Relaxed structures from a DFT study of interstitial H near the interface of amorphous HfO2 on amorphous InGaZnO4

They can include metastable forms and reference structures, such as a clean host or a free molecule. Learned potentials proposed many of the starting structures, and made any amorphous part.

A periodic cell (Ga20HHf40In20O160Zn20, charge +1), relaxed in HSE06:
261
Lattice="11 0 0 0 11 0 0 0 26.3517" pbc="T T T"
O 7.898 1.088 0.051
O 6.041 8.43 0.106
In 1.699 9.33 0.243
O 4.339 5.738 0.424
O 5.179 0.102 0.482
Ga 0.83 4.323 0.713
O 3.416 8.295 0.659
In 9.586 2.096 0.922
O 10.373 5.607 0.871
Zn 5.208 2.037 1.008
O 0.178 7.974 1.123
O 7.669 9.799 1.502
Zn 6.954 7.476 1.57
O 7.173 5.415 1.659
In 4.835 9.569 1.809
In 1.881 1.033 1.92
In 9.693 9.517 1.88
O 0.73 10.294 1.868
O 0.721 2.817 1.977
O 1.822 5.354 1.979
Zn 7.255 0.601 2.056
O 3.628 2.157 2.218
Ga 8.985 5.505 2.212
In 3.61 6.617 2.182
O 8.754 7.441 2.314
O 6.577 2.414 2.395
Ga 0.635 6.763 2.46
O 9.223 3.67 2.634
O 9.232 0.887 2.689
O 5.335 7.744 2.766
O 3.204 10.442 2.825
Zn 2.948 3.795 2.902
Zn 6.177 4.223 2.882
O 1.972 7.819 3.113
O 5.857 10.832 3.406
O 4.5 4.912 3.47
O 10.45 5.926 3.628
Ga 1.64 9.612 3.575
Zn 4.244 0.931 3.709
Zn 8.138 2.45 3.832
In 0.092 3.847 3.785
O 10.272 9.281 3.939
O 1.217 0.589 4.109
O 7.643 5.963 4.524
In 9.09 7.582 4.519
In 10.187 0.361 4.602
O 1.984 4.012 4.587
In 5.774 7.149 4.72
Ga 6.833 10.353 4.859
O 3.672 6.841 4.975
O 7.254 8.615 4.996
O 6.792 3.239 5.069
O 10.218 2.633 5.196
O 8.176 0.63 5.26
O 3.748 1.682 5.409
O 2.057 9.421 5.44
In 3.62 4.839 5.55
Ga 7.252 4.798 5.893
In 2.024 0.602 6.092
Zn 5.441 2.132 6.073
Ga 2.999 8.02 6.159
O 5.633 5.601 6.313
O 5.984 0.055 6.359
O 9.904 7.487 6.467
O 10.957 10.734 6.507
Zn 0.371 8.787 6.738
O 4.735 8.461 6.773
Ga 10.644 3.036 6.939
Ga 7.742 0.952 7.095
O 8.322 4.888 7.402
O 1.8 7.431 7.404
O 0.067 4.747 7.452
Ga 4.88 10.13 7.504
O 1.002 1.905 7.608
O 3.292 4.523 7.577
Ga 9.759 6.076 7.586
O 6.472 2.216 7.725
Zn 5.556 6.947 7.73
O 3.147 10.721 7.722
O 9.2 2.158 7.77
Zn 1.738 5.609 8.088
O 8.452 10.591 8.117
In 10.395 0.38 8.442
O 7.19 7.266 8.715
O 0.604 9.541 8.845
In 7.813 3.446 8.915
O 5.752 10.372 9.088
Zn 2.028 2.262 9.162
Ga 4.203 4.529 9.26
O 4.528 6.431 9.295
O 10.228 6.656 9.343
In 7.564 9.172 9.282
Ga 2.379 9.997 9.261
Zn 5.519 1.396 9.443
O 3.933 2.68 9.546
O 6.116 4.471 9.996
Ga 10.922 8.307 10.039
O 3.639 8.901 10.012
O 2.414 5.412 10.122
O 2.159 0.462 10.301
O 7.203 1.949 10.281
O 10.094 0.916 10.411
In 6.34 6.569 10.543
O 8.966 3.994 10.634
Ga 3.173 7.144 10.552
O 9.294 8.999 10.572
Ga 9.62 5.701 10.811
O 1.34 2.763 10.939
O 1.4 7.896 11.072
Ga 4.944 9.854 11.074
O 6.5 8.732 11.15
O 5.062 0.682 11.292
In 8.326 0.652 11.372
Zn 0.648 0.573 11.552
In 3.391 1.83 11.561
Ga 1.723 4.41 11.618
Zn 6.797 3.326 11.681
O 8.179 6.466 11.698
O 0.011 5.205 11.896
O 4.594 6.749 11.928
O 3.513 3.907 12.114
In 9.924 3.204 12.409
In 8.695 8.484 12.526
O 0.241 9.914 12.557
O 4.25 9.443 12.752
O 7.971 2.149 12.888
Ga 4.472 5.194 12.886
Ga 1.071 8.317 12.955
O 8.072 10.463 13.002
O 6.204 4.519 13.117
O 10.832 1.556 13.184
O 2.68 1.022 13.328
O 2.03 6.696 13.438
O 10.401 7.47 13.356
Zn 5.485 8.195 13.4
O 1.225 3.922 13.572
Zn 7.824 5.659 13.611
O 7.312 7.63 13.943
O 9.455 4.553 13.96
Zn 10.356 10.743 13.99
Hf 0.262 5.706 14.118
Zn 3.32 10.331 14.144
Hf 1.47 2.134 14.456
Hf 7.453 0.987 14.625
O 4.277 5.504 14.707
O 1.881 8.859 14.717
H 7.488 7.824 14.896
O 5.684 2.283 15.08
Hf 3.011 7.142 15.255
O 4.775 8.185 15.26
Hf 5.695 4.247 15.411
O 9.006 10.913 15.367
O 0.71 0.319 15.52
O 7.381 5.204 15.579
O 8.463 2.364 15.714
O 6.102 10.864 15.701
O 2.904 2.619 15.847
O 1.665 5.676 15.812
O 0.133 2.798 15.915
O 10.216 6.017 15.881
O 3.413 10.704 16.061
Hf 9.205 4.274 16.176
Hf 4.537 1.277 16.523
Hf 10.035 1.176 16.577
O 7.583 8.279 16.658
Hf 1.339 9.728 16.704
Hf 5.809 9.091 16.757
O 2.452 7.869 17.118
O 10.836 8.268 17.099
O 5.429 4.297 17.351
Hf 0.602 6.409 17.43
Hf 1.762 3.347 17.475
O 10.876 4.338 17.63
O 10.459 10.599 17.81
O 8.293 4.617 17.913
O 5.172 7.41 17.879
O 5.837 1.469 18.045
Hf 9.041 8.804 18.055
Hf 6.681 6.035 18.218
O 9.333 1.995 18.281
O 3.463 2.287 18.261
O 2.253 10.267 18.342
O 2.09 5.151 18.538
O 5.099 9.918 18.531
O 1.025 1.955 18.616
O 7.952 10.423 18.566
Hf 3.538 8.512 19.029
O 8.093 7.231 19.066
Hf 5.191 3.187 19.184
Hf 9.805 3.803 19.29
O 10.573 6.123 19.284
Hf 9.643 0.439 19.632
Hf 2.54 0.842 19.681
O 5.806 5.261 19.742
O 1.649 7.772 19.66
Hf 6.301 0.245 19.76
O 9.954 8.894 19.94
O 6.825 2.517 20.183
O 4.543 1.283 20.367
Hf 1.356 5.774 20.364
O 8.581 4.824 20.476
O 0.488 0.158 20.586
O 4.241 7.576 20.644
O 2.994 9.923 20.598
O 9.686 2.22 20.727
O 0.402 4.039 20.701
O 4.132 3.822 20.805
Hf 9.233 6.74 20.834
O 8.098 0.173 20.924
Hf 0.756 9.114 21.017
O 2.245 1.986 21.381
O 5.97 9.923 21.434
Hf 4.623 5.714 21.632
Hf 7.528 3.586 21.743
O 0.129 7.026 21.715
O 7.882 7.824 21.831
Hf 0.355 2.247 21.87
O 2.508 5.929 21.983
Hf 4.107 2.333 22.331
O 6.47 5.216 22.295
Hf 4.161 9.233 22.257
Hf 7.883 9.771 22.383
O 2.053 8.69 22.574
O 10.054 9.542 22.551
O 4.03 0.23 22.842
O 8.911 5.6 22.814
O 6.154 2.453 22.882
O 5.051 7.396 23.081
O 8.735 2.866 23.202
O 4.112 4.288 23.223
O 0.574 0.821 23.439
Hf 1.508 6.972 23.443
O 0.401 3.397 23.516
Hf 7.234 6.724 23.547
O 8.5 0.109 24.004
O 7.23 8.769 24.095
O 3.229 2.105 24.295
Hf 9.667 4.425 24.309
Hf 10.387 10.405 24.358
Hf 7.335 1.985 24.541
O 3.946 9.279 24.492
O 6.11 0.326 24.584
O 0.073 6.024 24.568
O 2.929 6.364 24.691
Hf 4.114 0.246 24.877
O 5.873 5.88 24.886
O 0.611 8.63 24.884
Hf 1.177 2.057 24.992
Hf 3.952 4.37 25.188
O 8.491 6.376 25.216
Hf 4.562 7.44 25.31
O 8.165 3.651 25.489
O 5.501 3.109 25.768
Hf 10.146 7.275 25.846
Hf 7.277 10.031 25.777
O 10.798 0.774 25.912
O 10.685 3.319 25.922
O 9.293 9.239 25.866
O 2.21 3.692 25.996
O 2.372 0.378 26.127
Zn 6.791 4.799 26.223

A periodic cell (Ga20HHf40In20O160Zn20, charge -1), relaxed in HSE06:
261
Lattice="11 0 0 0 11 0 0 0 26.3517" pbc="T T T"
O 7.947 1.104 0.044
O 6.072 8.437 0.094
In 1.724 9.354 0.238
O 4.336 5.772 0.438
O 5.215 0.111 0.484
Ga 0.823 4.345 0.723
O 3.434 8.318 0.673
O 10.365 5.616 0.854
Zn 5.241 2.049 1.04
In 9.632 2.084 0.963
O 0.19 7.989 1.123
O 7.68 9.802 1.496
Zn 6.976 7.485 1.576
O 7.184 5.412 1.686
In 4.853 9.579 1.812
In 1.898 1.035 1.944
In 9.708 9.548 1.891
O 0.757 10.298 1.859
O 0.733 2.82 1.975
O 1.825 5.37 1.971
Zn 7.294 0.61 2.052
O 3.648 2.145 2.22
Ga 8.997 5.502 2.212
In 3.632 6.617 2.23
O 8.776 7.446 2.307
O 6.64 2.41 2.396
Ga 0.644 6.775 2.455
O 9.239 3.655 2.642
O 9.294 0.814 2.663
O 5.364 7.754 2.768
O 3.22 10.437 2.836
Zn 2.953 3.791 2.866
Zn 6.236 4.203 2.964
O 1.982 7.826 3.102
O 4.514 4.871 3.438
O 5.866 10.84 3.362
O 10.461 5.92 3.612
Ga 1.644 9.611 3.58
Zn 4.255 0.923 3.731
In 0.099 3.844 3.805
Zn 8.18 2.437 3.905
O 10.321 9.261 3.934
O 1.235 0.585 4.109
O 1.994 4.007 4.543
O 7.673 5.957 4.543
In 9.12 7.569 4.524
In 10.209 0.334 4.626
In 5.801 7.177 4.737
Ga 6.86 10.365 4.805
O 3.683 6.808 4.886
O 7.3 8.635 4.938
O 6.762 3.267 5.045
O 8.183 0.658 5.209
O 10.174 2.599 5.162
O 3.746 1.703 5.401
O 2.066 9.394 5.429
In 3.651 4.808 5.512
Ga 7.261 4.793 5.922
In 2.035 0.591 6.109
Zn 5.435 2.129 6.108
Ga 3.011 7.969 6.099
O 5.97 0.074 6.254
O 5.643 5.616 6.278
O 9.923 7.437 6.46
O 10.977 10.724 6.507
O 4.773 8.435 6.648
Zn 0.394 8.753 6.734
Ga 10.616 2.96 6.926
Ga 7.741 0.891 7.091
O 0.086 4.688 7.283
O 1.828 7.322 7.317
O 8.326 4.803 7.419
Ga 4.92 10.099 7.423
O 3.323 4.407 7.502
Ga 9.769 5.986 7.544
O 1.018 1.896 7.56
O 6.497 2.164 7.734
Zn 5.599 6.962 7.707
O 3.19 10.684 7.677
O 9.198 2.095 7.787
O 8.496 10.463 7.942
Zn 1.751 5.495 8.015
In 10.364 0.28 8.498
O 7.202 7.249 8.704
O 0.676 9.447 8.739
O 5.861 10.367 8.92
In 7.803 3.33 9.004
Zn 2.046 2.251 9.11
Ga 4.232 4.484 9.21
O 4.5 6.379 9.151
Ga 2.42 9.989 9.236
O 10.328 6.45 9.279
In 7.595 9.173 9.279
Zn 5.505 1.275 9.474
O 3.944 2.65 9.536
Ga 0.007 8.137 9.869
O 6.122 4.453 9.977
O 2.4 5.312 10.006
O 3.652 8.862 9.977
O 2.035 0.465 10.186
O 9.901 0.806 10.426
O 7.125 1.857 10.426
Ga 3.178 7.059 10.426
O 9.396 8.78 10.371
In 6.328 6.579 10.539
O 8.945 3.978 10.674
Ga 9.616 5.689 10.826
O 1.343 2.735 10.911
O 1.439 7.796 10.967
O 4.788 0.496 11.142
O 6.462 8.73 11.088
Ga 4.842 9.682 11.245
Zn 0.521 0.62 11.448
In 3.311 1.827 11.536
Ga 1.71 4.394 11.567
In 8.106 0.414 11.668
Zn 6.75 3.308 11.726
O 8.194 6.5 11.69
O 4.524 6.654 11.722
O 0.035 5.198 11.895
O 3.476 3.924 12.137
In 8.816 8.631 12.441
In 9.794 3.194 12.481
O 0.594 10.018 12.598
Ga 1.181 8.315 12.838
Ga 4.432 5.265 12.868
O 4.119 9.258 12.899
O 7.956 2.151 12.967
O 6.178 4.555 13.129
O 10.839 1.595 13.173
O 10.509 7.515 13.275
O 6.631 10.799 13.281
O 2.733 1.154 13.399
O 2.125 6.771 13.425
O 1.229 3.962 13.637
Zn 7.796 5.798 13.586
Zn 5.822 9.08 13.854
Zn 10.349 10.726 13.875
O 9.453 4.649 13.961
O 7.433 7.785 13.981
Hf 0.334 5.78 14.096
Zn 3.165 10.399 14.111
Hf 1.415 2.174 14.481
Hf 7.154 1.069 14.691
O 4.327 5.637 14.697
O 1.88 8.898 14.799
H 7.679 7.842 14.927
O 8.853 0.007 15.149
O 5.504 2.374 15.176
Hf 3.134 7.322 15.254
Hf 5.691 4.353 15.415
O 0.556 0.334 15.505
O 4.895 8.392 15.491
O 7.392 5.283 15.566
O 8.362 2.495 15.766
O 1.746 5.846 15.792
O 2.794 2.671 15.944
O 10.283 6.069 15.865
O 0.042 2.815 15.957
O 5.964 10.967 15.982
Hf 9.202 4.346 16.138
O 3.193 10.859 16.07
Hf 9.854 1.208 16.466
Hf 4.425 1.317 16.622
Hf 1.343 9.807 16.68
O 7.594 7.951 16.849
O 10.844 8.319 17.131
Hf 6.002 9.2 17.076
O 2.495 7.95 17.175
O 5.444 4.458 17.367
Hf 0.653 6.476 17.388
Hf 1.709 3.359 17.548
O 10.887 4.41 17.656
O 10.224 10.646 17.747
O 8.32 4.703 17.922
O 5.837 1.616 18.105
O 5.2 7.585 18.094
Hf 9.05 8.768 18.118
Hf 6.765 6.167 18.189
O 9.295 1.999 18.284
O 3.44 2.352 18.344
O 7.534 10.138 18.355
O 2.117 10.34 18.415
O 2.103 5.191 18.556
O 4.886 10.137 18.598
O 0.97 2.006 18.753
Hf 3.509 8.597 19.053
Hf 5.225 3.327 19.192
O 8.143 7.254 19.242
Hf 9.791 3.782 19.256
O 10.592 6.25 19.306
Hf 9.827 0.473 19.634
Hf 6.279 0.348 19.735
O 5.833 5.376 19.745
O 1.666 7.836 19.727
Hf 2.562 0.889 19.752
O 10.01 9.178 19.91
O 6.825 2.609 20.238
O 4.557 1.346 20.44
Hf 1.356 5.83 20.35
O 8.607 4.798 20.484
O 8.148 0.133 20.723
O 0.573 0.255 20.688
O 9.729 2.232 20.737
O 0.365 4.122 20.724
O 4.243 7.684 20.713
O 2.968 9.99 20.667
O 4.162 3.905 20.82
Hf 9.257 6.662 20.91
Hf 0.799 9.183 21.063
O 2.274 2.095 21.426
O 6.008 10.003 21.471
Hf 4.647 5.796 21.61
Hf 7.542 3.656 21.796
O 0.134 7.092 21.751
Hf 0.376 2.332 21.892
O 7.968 7.859 21.876
O 2.519 5.972 21.975
Hf 4.135 2.401 22.347
O 6.482 5.294 22.304
Hf 4.191 9.283 22.285
Hf 7.923 9.819 22.326
O 10.11 9.609 22.545
O 2.085 8.727 22.627
O 8.902 5.585 22.827
O 4.042 0.288 22.873
O 6.187 2.511 22.929
O 5.088 7.45 23.118
O 8.792 2.887 23.209
O 4.139 4.344 23.235
Hf 1.524 6.997 23.44
O 0.596 0.881 23.46
O 0.433 3.46 23.553
Hf 7.231 6.787 23.578
O 8.528 0.168 23.951
O 7.26 8.844 24.069
O 3.261 2.171 24.328
Hf 9.685 4.453 24.342
Hf 10.404 10.452 24.359
Hf 7.393 2.001 24.541
O 3.978 9.326 24.523
O 6.138 0.374 24.598
O 0.076 6.065 24.573
O 2.937 6.391 24.698
Hf 4.143 0.297 24.895
O 5.886 5.911 24.914
O 0.62 8.671 24.893
Hf 1.201 2.087 25.013
Hf 3.954 4.394 25.196
O 8.5 6.442 25.213
Hf 4.562 7.462 25.335
O 8.149 3.703 25.471
O 5.491 3.15 25.821
Hf 10.157 7.322 25.847
Hf 7.282 10.053 25.773
O 10.832 0.789 25.927
O 10.678 3.323 25.938
O 9.303 9.286 25.853
O 2.205 3.736 26.006
O 2.399 0.413 26.136
Zn 6.755 4.795 26.262

A periodic cell (Ga20HHf40In20O160Zn20, net moment 1 μB), relaxed in HSE06:
261
Lattice="11 0 0 0 11 0 0 0 26.3517" pbc="T T T"
O 7.89 1.071 0.029
O 6.059 8.425 0.082
In 1.707 9.346 0.237
O 4.346 5.753 0.428
O 5.168 0.109 0.466
Ga 0.85 4.358 0.721
O 3.424 8.309 0.659
In 9.535 2.163 0.905
O 10.37 5.629 0.868
Zn 5.221 2.049 1.014
O 0.186 8.002 1.11
O 7.651 9.805 1.494
Zn 6.974 7.524 1.595
O 7.179 5.446 1.693
In 4.825 9.594 1.812
O 0.737 10.322 1.841
In 1.872 1.06 1.934
In 9.694 9.586 1.872
O 0.761 2.868 1.99
O 1.832 5.401 1.964
Zn 7.268 0.616 2.051
O 3.64 2.164 2.204
Ga 8.993 5.537 2.225
In 3.628 6.628 2.215
O 6.632 2.445 2.343
O 8.786 7.482 2.295
Ga 0.639 6.794 2.45
O 9.266 0.87 2.632
O 9.234 3.686 2.635
O 5.348 7.782 2.766
O 3.192 10.458 2.822
Zn 2.94 3.797 2.891
Zn 6.202 4.232 2.944
O 1.97 7.853 3.1
O 4.49 4.912 3.443
O 5.849 10.874 3.373
O 10.455 5.952 3.618
Ga 1.613 9.635 3.576
Zn 4.221 0.938 3.717
Zn 8.149 2.474 3.849
In 0.1 3.877 3.797
O 10.316 9.321 3.921
O 1.22 0.624 4.096
O 7.662 6.037 4.519
In 9.121 7.631 4.517
In 10.196 0.398 4.604
O 1.99 4.053 4.572
In 5.79 7.25 4.746
Ga 6.847 10.424 4.824
O 3.676 6.874 4.916
O 7.299 8.697 4.944
O 6.75 3.34 4.992
O 8.172 0.731 5.198
O 10.213 2.655 5.189
O 3.73 1.712 5.397
O 2.054 9.448 5.427
In 3.641 4.878 5.524
Ga 7.252 4.865 5.876
In 2.016 0.629 6.103
Zn 5.42 2.19 6.06
Ga 3.005 8.043 6.122
O 5.98 0.126 6.294
O 5.643 5.682 6.292
O 9.932 7.522 6.456
O 10.969 10.776 6.503
O 4.768 8.508 6.668
Zn 0.393 8.824 6.766
Ga 10.639 3.056 6.943
Ga 7.749 1.008 7.075
O 0.078 4.777 7.386
O 8.318 4.938 7.381
O 1.829 7.437 7.375
Ga 4.897 10.171 7.441
O 3.309 4.499 7.529
O 1.002 1.938 7.613
Ga 9.774 6.101 7.568
O 6.482 2.28 7.669
Zn 5.587 7.028 7.724
O 3.149 10.713 7.7
O 9.192 2.205 7.778
Zn 1.758 5.603 8.049
O 8.48 10.594 7.994
In 10.382 0.405 8.461
O 7.173 7.38 8.744
O 0.637 9.556 8.839
In 7.766 3.518 8.906
O 5.75 10.434 9.008
Zn 2.031 2.289 9.17
Ga 4.205 4.569 9.226
O 4.457 6.496 9.184
O 10.241 6.636 9.325
In 7.572 9.295 9.334
Ga 2.421 10.03 9.278
Zn 5.477 1.375 9.444
O 3.937 2.703 9.554
O 6.078 4.574 9.956
Ga 10.95 8.289 10.007
O 2.399 5.37 10.06
O 3.641 8.951 10.121
O 2.159 0.5 10.293
O 7.098 2.072 10.277
O 10.036 0.96 10.427
In 6.279 6.662 10.549
Ga 3.151 7.131 10.499
O 8.953 4.029 10.623
O 9.351 8.956 10.591
Ga 9.612 5.729 10.822
O 1.322 2.759 10.958
O 1.405 7.859 11.051
O 6.522 8.765 11.191
O 5.04 0.639 11.325
In 8.163 0.593 11.269
Ga 4.934 9.797 11.252
Zn 0.613 0.627 11.52
In 3.398 1.854 11.569
Ga 1.712 4.417 11.597
Zn 6.724 3.368 11.681
O 8.152 6.468 11.723
O 4.498 6.711 11.795
O 0.016 5.226 11.9
O 3.488 3.928 12.146
In 9.831 3.181 12.381
In 8.658 8.464 12.509
O 0.408 9.987 12.602
O 7.916 2.111 12.864
Ga 4.43 5.273 12.878
Ga 1.09 8.323 12.932
O 4.37 9.445 12.976
O 8.16 10.465 13.044
O 6.16 4.531 13.124
O 10.803 1.593 13.218
O 2.688 1.095 13.365
O 10.421 7.509 13.358
O 2.05 6.743 13.462
O 1.228 3.957 13.6
Zn 7.784 5.692 13.606
O 9.443 4.567 13.947
Zn 10.279 10.745 13.908
Hf 0.277 5.732 14.105
O 7.388 7.696 14.083
Zn 5.808 8.937 14.072
Zn 3.22 10.391 14.161
Hf 1.414 2.17 14.448
Hf 7.462 0.953 14.592
O 4.288 5.53 14.716
O 1.91 8.89 14.775
H 7.67 7.735 15.029
O 5.661 2.206 15.126
Hf 3.071 7.194 15.286
Hf 5.682 4.219 15.373
O 9.015 10.909 15.38
O 6.22 10.544 15.456
O 0.689 0.349 15.567
O 7.373 5.158 15.562
O 4.798 8.201 15.581
O 8.453 2.358 15.713
O 1.681 5.721 15.821
O 2.854 2.69 15.879
O 0.101 2.833 15.947
O 10.224 6.009 15.88
Hf 9.203 4.275 16.147
O 3.367 10.806 16.084
Hf 10.005 1.18 16.574
Hf 4.392 1.382 16.563
Hf 1.319 9.733 16.695
O 7.582 7.872 16.83
Hf 6.001 9.131 17.041
O 10.816 8.274 17.093
O 2.428 7.862 17.171
O 5.414 4.301 17.319
Hf 0.607 6.426 17.417
Hf 1.711 3.363 17.504
O 10.858 4.358 17.677
O 10.329 10.589 17.813
O 8.301 4.611 17.917
O 5.811 1.47 18.008
O 5.21 7.496 18.084
Hf 9.034 8.713 18.112
Hf 6.756 6.094 18.175
O 9.283 1.939 18.32
O 3.432 2.321 18.286
O 7.545 10.093 18.296
O 2.167 10.277 18.37
O 0.973 1.948 18.646
O 2.08 5.161 18.556
O 4.929 10.011 18.596
Hf 3.516 8.516 19.043
Hf 5.214 3.238 19.17
O 8.12 7.191 19.218
Hf 9.774 3.734 19.282
O 10.57 6.21 19.306
Hf 6.258 0.257 19.716
Hf 9.805 0.408 19.667
Hf 2.547 0.832 19.709
O 5.834 5.27 19.711
O 1.648 7.79 19.712
O 9.977 9.092 19.916
O 6.822 2.513 20.179
O 4.54 1.293 20.373
Hf 1.339 5.792 20.362
O 8.601 4.756 20.507
O 0.58 0.195 20.65
O 2.966 9.933 20.634
O 8.116 0.066 20.705
O 0.364 4.065 20.698
O 4.226 7.609 20.7
O 9.718 2.171 20.775
O 4.162 3.845 20.8
Hf 9.237 6.643 20.921
Hf 0.791 9.127 21.058
O 2.262 2.049 21.371
O 5.981 9.964 21.455
Hf 4.631 5.735 21.612
O 0.127 7.057 21.746
Hf 7.484 3.589 21.759
Hf 0.383 2.294 21.894
O 7.928 7.839 21.853
O 2.501 5.926 21.981
Hf 4.106 2.35 22.331
O 6.479 5.251 22.287
Hf 4.173 9.24 22.275
Hf 7.902 9.793 22.339
O 10.082 9.598 22.532
O 2.073 8.689 22.611
O 4.011 0.246 22.844
O 8.916 5.623 22.836
O 6.137 2.45 22.882
O 5.08 7.412 23.106
O 8.681 2.929 23.249
O 4.127 4.309 23.216
O 0.593 0.858 23.45
O 0.383 3.436 23.536
Hf 1.513 6.967 23.454
Hf 7.225 6.759 23.564
O 8.496 0.148 23.946
O 7.255 8.803 24.069
O 3.239 2.137 24.296
Hf 9.659 4.448 24.359
Hf 10.375 10.448 24.356
O 3.956 9.291 24.503
O 6.103 0.341 24.575
Hf 7.297 2.015 24.578
O 0.066 6.049 24.586
O 2.939 6.359 24.689
Hf 4.106 0.263 24.876
O 5.88 5.868 24.894
O 0.599 8.657 24.882
Hf 1.182 2.079 25.014
Hf 3.973 4.38 25.183
O 8.485 6.376 25.227
Hf 4.562 7.442 25.331
O 8.202 3.635 25.594
O 5.532 3.1 25.744
Hf 7.263 10.042 25.765
O 10.774 0.816 25.902
O 10.71 3.349 25.937
Hf 10.139 7.311 25.856
O 9.283 9.274 25.853
O 2.228 3.717 25.997
O 2.36 0.408 26.112
Zn 6.811 4.831 26.259
